Orthorhombic CaPbZr2O6 from first principles

CaPbZr2O6 was modelled from CaPbHf2O6 (Imm2; itself a constructed crystal) by replacing Hf by Zr.

Structure relaxed by HSE06 in our DFT code. Relaxed separately: r2SCAN (our DFT code), the machine-learned potential SevenNet-l3i5 and r2SCAN+rVV10 (our DFT code).

Computing times, on virtual CPUs of a shared AMD EPYC server
Method | k-points | One run
HSE06 (our DFT code) | 4×4×4 | 87 s on 1 CPU
r2SCAN (our DFT code) | 6×6×6 | 86 s on 1 CPU
r2SCAN+rVV10 (our DFT code) | 6×6×6 | 34 s on 1 CPU
MS-B86bl (VASP) | 6×6×6 | not given
DD-PBE0+SOC (our DFT code) | 4×4×4 | 2.6 min on 4 CPUs
HSE06+BSE (VASP) | 6×6×6 | not given
SevenNet-l3i5 | n/a | under 1 s on 1 CPU
One run is the wall time to compute the 10-atom cell from scratch, at fixed geometry with those k-points, plus any analysis of its bands, orbitals and charges, which differs between methods. One run of DD-PBE0+SOC (our DFT code) leaves out the run for its permittivity. Semilocal runs correct the energies, forces and stresses of HSE06 (our DFT code) for a coarse k-mesh, and a single run's time leaves them out. The time of a method with +BSE in its name includes its semilocal bands and screening, but not the run whose gap it borrows.

Spin-orbit coupling is left out of the properties listed below, though the crystal holds Pb.

The crystal is orthorhombic (Imm2). Its primitive cell in extended XYZ format, in Å:
10
Lattice="-4.0428 -2.883 -2.904 4.0428 -2.883 2.904 -4.0428 2.883 2.904" pbc="T T T"
O 0 -3.402 0
O -4.043 -2.291 0
O 1.579 -1.247 1.395
O -1.579 -1.247 4.413
O 1.579 -1.247 4.413
O -1.579 -1.247 1.395
Ca 0 -0.006 0
Zr -2.029 0.128 2.904
Zr -2.013 -2.755 0
Pb 0 -2.648 2.904

Ca has 5 O at 2.37 to 2.45 Å; Zr has 6 O at 2.08 to 2.11 Å; Pb has 5 O at 2.53 to 2.60 Å.

Property | Method and value
Band gap (eV) | HSE06 gives 4.41, r2SCAN gives 3.72, r2SCAN+rVV10 gives 3.68
Formation energy (eV/atom) | HSE06 gives −2.955, r2SCAN gives −3.131, SevenNet-l3i5 gives −2.821, r2SCAN+rVV10 gives −3.186
Volume per atom (Å³) | HSE06 gives 13.54, r2SCAN gives 13.62, SevenNet-l3i5 gives 14.08, r2SCAN+rVV10 gives 13.51
Harmonic-mean electron mass (m_e) | r2SCAN gives 0.579, r2SCAN+rVV10 gives 0.571
Harmonic-mean hole mass (m_e) | r2SCAN gives 1.84, r2SCAN+rVV10 gives 1.80

In HSE06 the gap is indirect. Excitons were added by the Bethe-Salpeter equation (HSE06+BSE, in VASP), on PBEsol bands moved rigidly to the gap of HSE06. The equation's k-mesh and limited bands can put its refractive index 5% off, or 10% near the absorption edge. HSE06's gap is often 1 to 3 eV too narrow in a wide-gap crystal, and about 1 eV in a thin film, which puts the excitons too low by as much, and an index up to 15% too high. In HSE06+BSE, the mean refractive index at 589 nm is 2.45.

At 0 K, HSE06 finds it unstable, with imaginary vibration at the zone centre (down to 50i cm⁻¹).